Relaxed surfaces of Ag2MgGeTe4 (I-42m)

Miller indices refer to the conventional cell with roughly a = 6.4 Å, c = 12.9 Å. A slab's termination, or an adsorbate's site, needn't be the most stable one. Unless it was free, the lattice is the bulk crystal's, which may come from another functional.

A (001) slab (4 Ag, 2 Ge, 2 Mg and 8 Te atoms), relaxed in r2SCAN+rVV10:
16
Lattice="6.3143 0 0 0 6.3143 0 0 0 27.0226" pbc="T T F"
Ag 0 3.157 8.515
Te 1.695 1.201 8.758
Te 4.62 5.114 8.758
Mg 3.157 3.157 10.292
Ge 0 0 10.374
Te 4.913 1.585 11.919
Te 1.402 4.73 11.919
Ag 3.157 0 13.267
Ag 0 3.157 13.756
Te 1.755 1.572 15.104
Te 4.559 4.742 15.104
Ge 3.157 3.157 16.648
Mg 0 0 16.73
Te 4.852 1.956 18.264
Te 1.462 4.358 18.264
Ag 3.157 0 18.508

A (101) slab (12 Ag, 6 Ge, 6 Mg and 24 Te atoms), relaxed in r2SCAN+rVV10 with the first 26 atoms held:
48
Lattice="7.731 0 0 -2.5736 11.5276 0 0 0 31.3415" pbc="T T F"
Ag 3.865 5.188 11.435
Ag -1.287 10.952 11.435
Te 1.268 4.519 12.047
Te 3.847 10.283 12.047
Mg 5.152 1.154 12.847
Mg 0 6.917 12.847
Te 2.519 0.501 13.647
Te 5.097 6.265 13.647
Ag 1.287 2.883 14.259
Ag 3.865 8.647 14.259
Te 6.421 2.417 15.037
Te 1.268 8.181 15.037
Ge 5.152 4.612 15.671
Ge 0 10.376 15.671
Te 2.671 4.095 16.304
Te 5.249 9.859 16.304
Ag 6.439 0.578 17.083
Ag 1.287 6.342 17.083
Te 6.421 5.673 17.695
Te 1.268 11.436 17.695
Mg 2.574 2.307 18.494
Mg 5.152 8.071 18.494
Te -0.06 1.654 19.294
Te 2.519 7.418 19.294
Ag 6.439 4.037 19.906
Ag 1.287 9.8 19.906
Te -0.016 4.94 7.815
Te 2.524 10.416 7.898
Ag 4.035 1.077 9.099
Te 1.357 1.35 9.236
Ag -1.386 6.835 9.154
Te 3.671 6.793 9.203
Mg 6.651 0.299 9.65
Ge 0.16 3.593 9.888
Ge 2.518 8.92 10.028
Te 5.37 2.874 10.66
Te -0.01 8.633 10.669
Te 3.843 3.518 20.618
Te -1.442 9.364 20.688
Ge 2.423 5.599 21.316
Ge 7.591 0.179 21.441
Mg 3.614 8.702 21.722
Te 2.515 11.182 22.045
Te 0.084 4.981 22.125
Ag 6.056 6.992 22.09
Ag 3.024 1.59 22.283
Te 3.646 6.559 23.387
Te 0.877 0.842 23.619

A (102) slab (10 Ag, 5 Ge, 5 Mg and 20 Te atoms), relaxed in r2SCAN+rVV10:
40
Lattice="6.3143 0 0 0 17.8553 0 0 0 23.4933" pbc="T T F"
Te 4.747 8.948 6.626
Te 4.551 17.7 6.954
Te 4.758 13.543 7.28
Te 4.96 4.463 7.355
Mg 3.594 6.879 7.908
Ag 3.743 11.069 7.926
Ag 3.615 2.176 8.008
Ge 3.581 15.654 8.04
Ag 5.722 9.023 9.153
Ag 5.851 0.113 9.365
Te 1.369 2.235 9.523
Ge 0.018 4.486 9.533
Te 1.255 6.785 9.511
Te 1.526 15.819 9.528
Te 1.558 10.963 9.579
Mg 0.06 13.31 9.599
Te 4.706 4.568 11.624
Ag 3.016 6.804 11.608
Mg 3.103 2.229 11.747
Te 4.591 9.057 11.694
Ge 3.005 11.156 11.747
Te 4.591 13.255 11.799
Ag 3.016 15.509 11.886
Te 4.706 17.745 11.869
Mg 0.06 9.003 13.894
Te 1.558 11.35 13.914
Te 1.369 2.223 13.971
Te 1.526 6.493 13.965
Te 1.255 15.528 13.982
Ge 0.018 17.827 13.961
Ag 5.851 4.345 14.129
Ag 5.722 13.29 14.34
Ag 3.615 2.282 15.486
Ge 3.581 6.658 15.453
Ag 3.743 11.244 15.567
Mg 3.594 15.433 15.585
Te 4.96 17.85 16.138
Te 4.758 8.77 16.213
Te 4.551 4.612 16.539
Te 4.747 13.365 16.868
